Relaxed structures from a DFT study of interstitial H near the interface of SiO2 on Si(001) (model 2)

They can include metastable forms and reference structures, such as a clean host or a free molecule. Learned potentials proposed many of the starting structures, and made any amorphous part.

A periodic cell (H7O84Si167, charge -1), relaxed in r2SCAN:
258
Lattice="12.1738 0 0 0 12.1738 0 0.0833 -0.0539 29.9199" pbc="T T T"
Si 9.092 6.925 0.273
Si 7.029 10.735 0.546
Si 4.099 5.255 0.688
O 7.839 7.92 0.656
Si 0.919 0.42 0.837
O 8.53 5.541 0.94
Si 11.252 7.726 0.903
H 3.52 1.246 1.121
Si 10.059 3.011 1.105
O 3.864 6.81 1.068
Si 4.907 1.76 1.234
Si 12.176 4.138 1.243
O 2.092 11.519 1.228
Si 10.916 11.604 1.282
Si 7.327 8.823 1.939
O 3.004 9.126 1.894
Si 6.135 0.041 2.221
Si 8.719 4.581 2.249
Si 1.102 2.358 2.295
Si 4.729 3.758 2.387
Si 11.972 6.132 2.442
Si 3.519 7.66 2.422
Si 11.004 9.537 2.382
Si 9.915 1.13 2.475
Si 2.509 10.574 2.494
Si 5.579 7.994 3.509
Si 7.924 0.645 3.639
Si 6.73 4.258 3.555
Si 9.06 9.172 3.594
Si 4.353 11.488 3.646
Si 2.935 2.999 3.679
Si 1.748 6.671 3.677
Si 10.267 5.442 3.835
Si 0.592 10.188 3.797
Si 11.629 1.804 3.879
Si 6.115 6.119 4.903
Si 3.661 1.16 4.985
Si 7.293 2.457 5
Si 2.365 4.842 5.036
Si 9.63 7.34 5.038
Si 4.936 9.697 5.033
Si 8.479 10.963 5.007
Si 0.027 12.079 5.107
Si 10.941 3.636 5.171
Si 1.205 8.419 5.159
Si 4.267 5.47 6.304
Si 1.868 0.542 6.409
Si 5.471 1.816 6.36
Si 9.093 3.008 6.442
Si 7.849 6.697 6.404
Si 11.488 7.872 6.433
Si 3.083 9.081 6.402
Si 6.699 10.347 6.415
Si 10.317 11.523 6.396
Si 0.598 4.256 6.481
Si 6.077 -0.005 7.747
Si 4.864 3.651 7.717
Si 3.662 7.259 7.746
Si 9.718 1.166 7.769
Si 1.231 2.382 7.765
Si 8.484 4.861 7.765
Si 12.129 6.074 7.816
Si 7.268 8.516 7.776
Si 10.924 9.714 7.779
Si 2.465 10.906 7.774
Si 7.903 0.563 9.121
Si 11.567 1.761 9.118
Si 3.049 3.02 9.114
Si 6.672 4.238 9.127
Si 1.817 6.698 9.124
Si 5.448 7.903 9.135
Si 9.097 9.105 9.13
Si 0.604 10.318 9.116
Si 4.272 11.557 9.126
Si 10.305 5.446 9.155
Si 3.65 1.189 10.497
Si 7.273 2.375 10.468
Si 10.928 3.583 10.465
Si 2.425 4.857 10.459
Si 6.082 6.085 10.481
Si 9.712 7.3 10.494
Si 1.209 8.52 10.509
Si 4.852 9.741 10.496
Si 8.509 10.926 10.5
Si 12.179 12.119 10.514
Si 9.101 2.945 11.817
Si 0.585 4.233 11.792
Si 4.257 5.465 11.82
Si 1.842 0.55 11.881
Si 5.468 1.776 11.871
Si 7.896 6.714 11.856
Si 11.53 7.922 11.859
Si 3.027 9.169 11.871
Si 6.678 10.348 11.85
Si 10.348 11.487 11.876
Si 1.231 2.424 13.146
Si 8.485 4.809 13.098
Si 12.108 6.053 13.135
Si 3.671 7.317 13.146
Si 9.695 1.119 13.216
Si 4.886 3.641 13.181
Si 7.333 8.581 13.228
Si 10.964 9.704 13.328
Si 6.017 12.11 13.269
Si 2.414 10.928 13.355
Si 1.786 6.718 14.386
Si 11.58 1.778 14.458
Si 3.065 3.021 14.505
Si 6.724 4.25 14.533
Si 10.256 5.41 14.472
Si 5.5 7.938 14.519
Si 7.853 0.5 14.604
Si 9.12 9.146 14.711
Si 0.582 10.329 14.773
Si 4.251 11.483 14.757
Si 2.524 4.961 15.7
Si 10.952 3.583 15.787
Si 6.336 6.182 15.823
Si 7.38 2.426 15.858
Si 9.386 7.094 15.879
Si 12.13 0.127 16.026
Si 3.648 1.265 15.967
Si 1.143 8.329 15.979
Si 4.841 9.548 16.124
Si 8.471 10.966 16.164
O 7.851 6.634 16.446
Si 0.591 4.465 16.96
Si 4.205 6.01 17.039
Si 11.471 7.27 17.135
Si 5.547 1.968 17.204
Si 9.331 2.587 17.194
Si 10.081 0.258 17.259
Si 1.776 0.891 17.35
Si 3.193 8.201 17.3
O 12.106 5.836 17.614
Si 6.732 9.934 17.55
O 5.293 3.306 18.097
H 2.142 11.934 18.239
O 6.01 0.825 18.255
Si 1.438 2.977 18.519
O 11.322 8.075 18.534
O 9.111 3.362 18.652
Si 4.246 4.38 18.71
O 2.981 8.505 18.908
O 2.867 3.586 19.049
Si 6.003 11.584 19.023
O 9.871 10.143 19.195
O 8.821 7.817 19.428
Si 7.268 8.366 19.355
Si 10.458 11.636 19.417
O 6.24 7.096 19.503
Si 10.226 8.623 19.562
O 4.507 11.351 19.617
O 0.453 2.893 19.806
O 12.03 11.655 19.868
O 4.856 4.914 20.111
Si 8.879 3.194 20.251
O 7.036 11.68 20.274
O 7.861 1.968 20.503
Si 2.924 8.311 20.517
H 7.051 9.179 20.574
O 9.617 0.055 20.673
Si 5.366 6.343 20.664
O 2.304 0.011 20.793
Si 8.087 0.459 21.039
O 10.287 2.852 20.962
O 8.234 4.489 20.985
O 4.06 7.25 21.007
O 1.427 7.89 20.962
O 10.956 8.635 20.993
Si 3.634 11.26 20.972
Si 11.87 2.716 21.214
O 3.23 9.723 21.224
Si 0.731 12.072 21.181
Si 12.179 7.88 21.741
O 0.14 1.272 21.787
O 11.698 6.341 21.811
O 6.303 5.984 21.945
O 4.533 11.729 22.219
O 0.098 3.816 22.306
Si 7.342 4.784 22.324
O 0.654 10.929 22.293
H 7.899 0.349 22.486
O 6.596 3.409 22.772
Si 12.003 5.258 22.961
O 0.092 8.599 23.2
O 8.259 5.231 23.587
Si 12.215 10.181 23.572
O 1.163 5.753 23.698
Si 4.584 0.006 23.767
O 4.966 1.568 23.753
O 10.712 10.751 23.782
O 10.821 5.285 24.043
Si 6.111 2.633 24.114
O 3.125 11.923 24.418
Si 9.423 4.781 24.635
O 5.691 11.373 24.604
O 9.534 3.163 24.719
O 8.193 10.663 24.738
O 7.324 1.835 24.849
O 6.355 8.864 24.944
O 0.969 10.47 24.872
O 3.248 5.248 25.006
O 5.643 6.334 24.972
Si 9.718 11.089 25.02
O 5.478 3.733 25.099
O 9.669 0.531 25.239
Si 1.66 5.412 25.186
Si 6.725 10.387 25.337
Si 8.833 1.906 25.454
Si 4.747 5.099 25.514
Si 2.387 10.969 25.491
O 0.997 3.986 25.627
Si 6.084 7.592 25.888
O 3.341 9.714 25.854
O 9.197 5.435 26.096
O 1.257 6.645 26.153
O 10.275 10.137 26.196
O 2.942 2.471 26.55
O 7.409 7.244 26.737
O 0.479 1.561 26.811
Si 1.405 2.914 26.783
O 4.884 7.911 26.919
O 2.144 11.732 26.89
O 8.778 2.236 27.029
O 6.669 10.546 26.964
O 4.709 5.158 27.129
H 3.648 2.631 27.187
Si 8.283 6.009 27.313
Si 3.748 8.994 27.26
O 12.022 8.516 27.464
Si 1.087 7.437 27.566
Si 11.109 9.871 27.552
Si 0.891 0.225 27.665
O 7.28 4.801 27.751
O 11.952 11.242 27.772
O 2.445 8.276 27.87
O 5.405 2.913 28.093
O 1.168 3.667 28.174
Si 5.751 4.506 28.167
O 5.511 0.294 28.269
O 4.419 10.055 28.299
Si 5.839 10.865 28.356
O 9.269 0.163 28.51
Si 8.873 1.732 28.549
O 9.142 6.545 28.566
O 0.95 6.263 28.681
O 9.983 9.803 28.733
Si 5.856 1.674 29.055
O 1.264 0.699 29.169
O 7.448 1.845 29.297
Si 1.304 4.793 29.311
O 9.874 2.66 29.408
O 5.478 5.126 29.622
H 1.403 9.875 29.559
Si 9.398 11.096 29.591
O 2.871 4.722 29.784
H 0.868 9.42 29.814

A periodic cell (H7O84Si167, net moment 1 μB), relaxed in r2SCAN:
258
Lattice="12.1738 0 0 0 12.1738 0 0.0833 -0.0539 29.9199" pbc="T T T"
H 12.157 8.173 0.078
Si 6.884 10.818 0.192
Si 9.082 7.008 0.288
H 6.327 9.448 0.348
Si 4.097 5.237 0.679
Si 0.905 0.353 0.799
O 8.578 5.611 0.944
O 7.974 8.043 0.911
H 3.517 1.19 1.095
Si 10.036 3.016 1.099
O 3.79 6.76 1.117
Si 11.208 7.74 1.121
Si 4.916 1.689 1.173
Si 0.028 4.088 1.209
O 2.008 11.37 1.16
Si 10.853 11.589 1.237
O 2.988 9.066 1.933
Si 6.144 12.098 2.131
Si 8.721 4.61 2.241
Si 1.119 2.296 2.276
Si 4.743 3.695 2.339
Si 7.423 8.71 2.327
Si 9.909 1.125 2.465
Si 12.073 6.039 2.489
Si 3.526 7.617 2.473
Si 11.008 9.63 2.494
Si 2.502 10.534 2.479
Si 6.729 4.225 3.537
Si 7.916 0.574 3.589
Si 5.57 7.9 3.611
Si 4.364 11.445 3.603
Si 2.958 2.957 3.661
Si 10.284 5.43 3.839
Si 1.795 6.641 3.761
Si 9.16 9.121 3.807
Si 11.641 1.77 3.866
Si 0.64 10.193 3.862
Si 3.689 1.121 4.968
Si 7.304 2.403 4.963
Si 6.117 6.032 4.963
Si 4.94 9.678 5.045
Si 2.4 4.779 5.067
Si 8.51 10.973 5.064
Si 0.049 12.081 5.147
Si 10.972 3.609 5.159
Si 9.707 7.267 5.161
Si 1.219 8.4 5.211
Si 1.905 0.527 6.424
Si 5.49 1.787 6.354
Si 9.104 2.981 6.417
Si 4.281 5.41 6.359
Si 7.86 6.647 6.444
Si 3.106 9.062 6.435
Si 6.71 10.324 6.429
Si 10.346 11.523 6.443
Si 0.618 4.221 6.497
Si 11.542 7.836 6.524
Si 9.743 1.171 7.792
Si 1.256 2.356 7.787
Si 4.882 3.598 7.75
Si 8.503 4.812 7.785
Si 3.682 7.229 7.77
Si 7.283 8.491 7.791
Si 10.942 9.702 7.817
Si 2.483 10.89 7.797
Si 6.095 12.151 7.757
Si 12.174 6.027 7.869
Si 7.919 0.554 9.132
Si 11.591 1.749 9.143
Si 3.065 2.992 9.144
Si 6.689 4.204 9.149
Si 9.108 9.089 9.149
Si 0.625 10.306 9.145
Si 4.292 11.541 9.143
Si 10.323 5.414 9.175
Si 1.851 6.672 9.164
Si 5.466 7.881 9.154
Si 3.663 1.166 10.522
Si 7.287 2.353 10.494
Si 10.951 3.565 10.494
Si 2.455 4.833 10.49
Si 6.104 6.062 10.494
Si 9.731 7.281 10.504
Si 1.229 8.503 10.531
Si 4.869 9.724 10.511
Si 8.523 10.916 10.513
Si 12.194 12.106 10.539
Si 9.117 2.931 11.836
Si 0.606 4.222 11.816
Si 4.282 5.451 11.841
Si 1.855 0.538 11.906
Si 5.479 1.764 11.891
Si 7.914 6.702 11.865
Si 11.545 7.909 11.872
Si 3.044 9.16 11.892
Si 6.691 10.341 11.863
Si 10.359 11.477 11.894
Si 8.505 4.802 13.107
Si 9.705 1.111 13.234
Si 1.247 2.415 13.169
Si 4.902 3.631 13.201
Si 12.125 6.045 13.152
Si 3.691 7.307 13.161
Si 7.351 8.571 13.234
Si 10.978 9.694 13.341
Si 6.024 12.1 13.283
Si 2.427 10.919 13.377
Si 1.803 6.715 14.399
Si 11.589 1.776 14.474
Si 3.079 3.018 14.527
Si 6.74 4.256 14.537
Si 10.27 5.406 14.485
Si 5.517 7.936 14.529
Si 7.856 0.501 14.613
Si 9.132 9.141 14.718
Si 0.591 10.326 14.789
Si 4.262 11.483 14.777
Si 2.537 4.961 15.718
Si 10.965 3.583 15.804
Si 6.35 6.182 15.836
Si 7.389 2.438 15.857
Si 9.4 7.092 15.889
Si 12.132 0.126 16.038
Si 3.66 1.267 15.992
Si 1.16 8.328 15.988
Si 4.859 9.548 16.131
Si 8.475 10.964 16.161
O 7.866 6.631 16.456
Si 0.602 4.47 16.98
Si 4.22 6.01 17.054
Si 11.486 7.275 17.142
Si 5.565 1.989 17.214
Si 9.33 2.594 17.201
Si 10.071 0.262 17.251
Si 3.211 8.207 17.307
Si 1.776 0.894 17.361
O 12.116 5.842 17.631
Si 6.75 9.934 17.553
O 5.31 3.307 18.137
O 6.085 0.834 18.225
H 2.133 11.913 18.22
Si 1.448 2.983 18.541
O 11.334 8.106 18.525
O 9.1 3.365 18.658
Si 4.259 4.388 18.735
O 3.002 8.533 18.909
Si 6.01 11.601 19.002
O 2.88 3.589 19.066
O 9.835 10.143 19.205
O 8.837 7.8 19.421
Si 7.289 8.369 19.352
Si 10.409 11.644 19.406
O 6.244 7.114 19.491
O 4.481 11.403 19.524
Si 10.229 8.628 19.558
O 0.461 2.917 19.826
O 11.982 11.676 19.841
O 4.85 4.949 20.134
Si 8.87 3.21 20.26
O 6.99 11.701 20.295
O 7.836 1.999 20.524
Si 2.953 8.366 20.522
H 7.087 9.184 20.572
O 2.255 0.046 20.683
O 9.574 0.072 20.659
Si 5.375 6.38 20.669
Si 3.607 11.338 20.879
Si 8.051 0.483 21.044
O 10.28 2.858 20.963
O 8.253 4.52 20.997
O 4.085 7.306 21.022
O 1.456 7.949 20.975
O 10.968 8.645 20.985
Si 0.704 12.092 21.133
Si 11.86 2.73 21.223
O 3.271 9.794 21.201
Si 12.2 7.907 21.734
O 0.122 1.277 21.784
O 11.74 6.361 21.805
O 6.327 6.036 21.943
O 4.472 11.935 22.092
O 0.68 10.93 22.23
O 0.076 3.824 22.328
Si 7.365 4.841 22.33
H 7.877 0.372 22.493
O 6.608 3.478 22.793
Si 12.02 5.281 22.962
O 0.093 8.627 23.196
Si 12.222 10.219 23.518
O 8.28 5.299 23.597
Si 4.569 0.106 23.658
O 1.193 5.763 23.694
O 10.728 10.81 23.717
O 4.951 1.663 23.773
Si 6.128 2.693 24.127
O 10.847 5.345 24.058
O 5.722 11.402 24.341
O 3.141 11.973 24.356
Si 9.442 4.857 24.648
O 8.23 10.7 24.638
O 9.535 3.238 24.747
O 7.339 1.862 24.829
O 0.954 10.545 24.822
O 5.648 6.405 24.938
O 6.364 8.923 24.856
O 3.286 5.225 24.998
Si 9.742 11.14 24.955
O 9.687 0.578 25.206
O 5.55 3.793 25.154
Si 1.698 5.396 25.169
Si 6.729 10.466 25.157
Si 8.846 1.949 25.434
Si 2.388 11.018 25.414
Si 4.788 5.16 25.511
O 1.028 3.969 25.589
O 3.304 9.726 25.748
Si 6.089 7.68 25.831
O 9.229 5.536 26.113
O 10.309 10.192 26.142
O 1.318 6.613 26.172
O 2.933 2.453 26.637
O 7.418 7.35 26.691
O 0.474 1.564 26.811
Si 1.395 2.921 26.777
O 6.605 10.747 26.758
O 2.163 11.76 26.829
O 4.903 8.019 26.874
O 8.783 2.251 27.017
O 4.75 5.295 27.124
H 3.651 2.753 27.205
Si 3.735 9.079 27.178
Si 8.295 6.137 27.298
O 12.036 8.502 27.433
Si 1.13 7.452 27.546
Si 11.136 9.871 27.488
Si 0.919 0.22 27.637
O 7.316 4.933 27.784
O 2.453 8.352 27.848
O 12.011 11.204 27.781
O 5.33 0.525 27.98
O 5.423 3.076 28.118
O 1.098 3.727 28.132
O 4.378 10.221 28.141
Si 5.741 11.123 28.098
Si 5.78 4.654 28.179
O 9.322 0.158 28.478
Si 8.857 1.709 28.52
O 9.1 6.729 28.583
O 0.981 6.319 28.718
O 10.007 9.765 28.671
Si 5.798 1.741 28.954
O 1.276 0.685 29.152
O 7.401 1.738 29.215
Si 1.323 4.812 29.287
O 9.804 2.66 29.418
Si 9.358 11.04 29.504
O 5.496 5.253 29.642
O 2.9 4.697 29.721

A periodic cell (H7O84Si167, charge +1), relaxed in r2SCAN:
258
Lattice="12.1738 0 0 0 12.1738 0 0.0833 -0.0539 29.9199" pbc="T T T"
Si 9.083 6.873 0.122
H 12.165 8.413 0.146
Si 7.012 10.732 0.53
Si 4.111 5.253 0.646
O 8.055 7.973 0.719
Si 0.971 0.41 0.812
O 8.565 5.53 0.852
Si 11.299 7.463 0.863
O 3.899 6.808 1.047
H 3.536 1.221 1.128
Si 10.051 2.998 1.082
O 2.048 11.395 1.129
Si 4.922 1.755 1.208
Si 0.043 4.024 1.21
Si 10.918 11.699 1.201
H 10.794 8.54 1.905
Si 7.37 8.853 1.946
O 3.007 9.098 1.89
Si 6.16 0.051 2.206
Si 8.722 4.593 2.199
Si 1.167 2.301 2.312
Si 4.743 3.759 2.349
Si 3.586 7.653 2.407
Si 2.554 10.571 2.446
Si 9.921 1.16 2.496
Si 12.14 5.987 2.465
Si 10.942 9.96 2.694
Si 6.74 4.279 3.523
Si 5.629 7.999 3.504
Si 7.928 0.669 3.641
Si 4.377 11.504 3.618
Si 2.982 3.008 3.684
Si 1.851 6.677 3.709
Si 8.986 9.235 3.703
Si 10.274 5.488 3.77
Si 11.659 1.819 3.876
Si 0.722 10.254 3.888
Si 6.147 6.127 4.897
Si 3.695 1.169 4.982
Si 7.315 2.493 4.988
Si 9.664 7.36 5.047
Si 4.959 9.716 5.013
Si 10.978 3.683 5.136
Si 2.415 4.835 5.062
Si 8.473 11.044 5.079
Si 1.241 8.413 5.185
Si 0.06 12.138 5.168
Si 4.311 5.484 6.317
Si 1.919 0.58 6.44
Si 5.501 1.839 6.358
Si 9.125 3.051 6.417
Si 7.873 6.708 6.403
Si 11.515 7.893 6.447
Si 3.126 9.094 6.408
Si 6.691 10.371 6.439
Si 10.345 11.555 6.433
Si 0.623 4.282 6.48
Si 4.896 3.666 7.726
Si 6.097 0.029 7.76
Si 9.751 1.218 7.773
Si 1.258 2.416 7.779
Si 8.515 4.881 7.769
Si 12.155 6.092 7.826
Si 3.696 7.274 7.755
Si 7.293 8.533 7.776
Si 10.949 9.734 7.794
Si 2.498 10.923 7.781
Si 7.932 0.597 9.12
Si 11.597 1.791 9.13
Si 3.078 3.05 9.123
Si 6.702 4.257 9.132
Si 1.846 6.721 9.128
Si 5.479 7.92 9.142
Si 9.119 9.124 9.135
Si 0.635 10.338 9.122
Si 4.298 11.581 9.137
Si 10.331 5.466 9.163
Si 3.671 1.214 10.503
Si 7.3 2.399 10.476
Si 10.955 3.608 10.476
Si 2.453 4.882 10.467
Si 6.111 6.103 10.486
Si 9.737 7.321 10.498
Si 1.236 8.54 10.514
Si 4.883 9.762 10.499
Si 8.538 10.954 10.496
Si 0.031 12.141 10.517
Si 9.127 2.966 11.824
Si 0.612 4.257 11.799
Si 4.284 5.488 11.826
Si 6.708 10.374 11.849
Si 1.866 0.573 11.884
Si 5.493 1.799 11.873
Si 7.922 6.735 11.86
Si 11.555 7.944 11.86
Si 3.055 9.191 11.872
Si 10.374 11.508 11.877
Si 1.256 2.446 13.149
Si 8.508 4.83 13.101
Si 12.131 6.076 13.138
Si 3.696 7.341 13.148
Si 9.72 1.139 13.217
Si 4.912 3.662 13.184
Si 7.362 8.605 13.227
Si 10.987 9.725 13.329
Si 6.043 12.132 13.268
Si 2.438 10.948 13.354
Si 1.808 6.743 14.384
Si 11.606 1.797 14.457
Si 3.09 3.04 14.507
Si 6.749 4.27 14.536
Si 10.279 5.431 14.472
Si 5.527 7.963 14.515
Si 7.879 0.52 14.605
Si 9.144 9.169 14.713
Si 0.606 10.349 14.77
Si 4.276 11.504 14.752
Si 2.549 4.984 15.693
Si 10.975 3.602 15.782
Si 6.358 6.205 15.823
Si 7.406 2.446 15.858
Si 9.409 7.115 15.88
Si 12.155 0.143 16.021
Si 3.674 1.282 15.966
Si 1.162 8.351 15.978
Si 4.866 9.573 16.117
Si 8.493 10.986 16.166
O 7.874 6.656 16.44
Si 0.616 4.483 16.95
Si 4.225 6.034 17.035
Si 11.492 7.287 17.139
Si 5.572 1.986 17.202
Si 9.358 2.604 17.191
Si 10.108 0.277 17.256
Si 1.801 0.902 17.345
Si 3.216 8.228 17.288
Si 6.75 9.957 17.549
O 12.132 5.853 17.603
O 5.312 3.331 18.08
H 2.168 11.944 18.235
O 6.039 0.85 18.257
Si 1.455 2.988 18.505
O 11.337 8.081 18.54
O 9.143 3.371 18.651
Si 4.259 4.395 18.699
O 3.009 8.546 18.89
O 2.882 3.596 19.035
Si 6.026 11.608 19.025
O 9.895 10.164 19.174
O 8.83 7.841 19.424
Si 7.275 8.384 19.352
Si 10.49 11.651 19.413
O 6.247 7.114 19.491
Si 10.235 8.644 19.556
O 4.53 11.384 19.623
O 0.456 2.898 19.779
O 12.061 11.666 19.869
O 4.862 4.93 20.1
Si 8.901 3.209 20.249
O 7.067 11.691 20.27
O 7.896 1.975 20.506
Si 2.938 8.34 20.497
Si 5.365 6.362 20.647
H 7.051 9.195 20.571
O 9.653 0.068 20.672
O 2.326 0.032 20.814
O 1.436 7.928 20.926
Si 8.121 0.466 21.035
O 10.309 2.906 20.982
O 8.22 4.498 20.966
O 4.06 7.268 20.989
O 10.96 8.668 20.991
Si 3.655 11.279 20.973
Si 11.895 2.744 21.201
O 3.246 9.743 21.219
Si 0.749 12.097 21.186
Si 12.195 7.907 21.71
O 0.154 1.301 21.782
O 11.727 6.364 21.769
O 6.29 5.996 21.935
O 4.56 11.726 22.23
O 0.165 3.849 22.278
Si 7.307 4.776 22.288
O 0.652 10.969 22.315
H 7.932 0.35 22.484
O 6.55 3.4 22.729
Si 12.006 5.281 22.919
O 0.119 8.607 23.181
O 8.206 5.197 23.576
Si 12.212 10.181 23.563
O 1.109 5.811 23.74
Si 4.583 0.005 23.772
O 4.928 1.576 23.773
O 10.693 10.706 23.789
O 10.783 5.278 23.956
Si 6.089 2.637 24.083
O 3.129 11.878 24.42
Si 9.409 4.754 24.566
O 5.704 11.412 24.636
O 9.545 3.141 24.686
O 7.309 1.851 24.825
O 8.191 10.593 24.781
O 5.517 6.36 24.921
O 6.259 8.879 24.934
O 0.937 10.469 24.89
O 3.182 5.16 25.02
Si 9.708 11.069 25.016
O 5.479 3.746 25.08
O 9.637 0.511 25.209
Si 1.603 5.368 25.193
Si 6.702 10.377 25.342
Si 8.821 1.897 25.413
Si 4.698 5.083 25.481
Si 2.365 10.954 25.492
O 0.914 3.937 25.574
Si 5.995 7.59 25.848
O 3.275 9.679 25.904
O 9.197 5.415 26.036
O 10.3 10.186 26.238
O 1.248 6.543 26.264
O 2.872 2.428 26.541
O 7.348 7.207 26.647
Si 1.342 2.898 26.747
O 0.413 1.549 26.845
O 4.843 7.892 26.945
O 2.132 11.749 26.881
O 8.785 2.219 26.999
O 6.647 10.509 26.98
H 3.592 2.641 27.144
O 4.698 5.152 27.101
Si 8.241 5.987 27.198
Si 3.707 8.969 27.3
O 12.001 8.492 27.516
Si 1.062 7.41 27.614
Si 11.12 9.873 27.577
Si 0.895 0.224 27.677
O 7.279 4.782 27.715
O 12.004 11.199 27.891
O 2.41 8.25 27.956
O 5.398 2.898 28.06
O 1.138 3.74 28.101
Si 5.745 4.49 28.119
O 5.482 0.272 28.264
O 4.39 10.032 28.333
Si 5.805 10.845 28.347
O 9.109 6.577 28.444
O 9.273 0.136 28.489
Si 8.869 1.708 28.51
O 0.819 6.3 28.819
O 9.999 9.768 28.776
Si 5.848 1.661 29.019
O 1.294 0.748 29.166
O 7.444 1.812 29.261
Si 1.294 4.78 29.299
O 9.87 2.623 29.397
O 5.487 5.111 29.583
Si 9.363 11.076 29.572
O 2.865 4.763 29.739
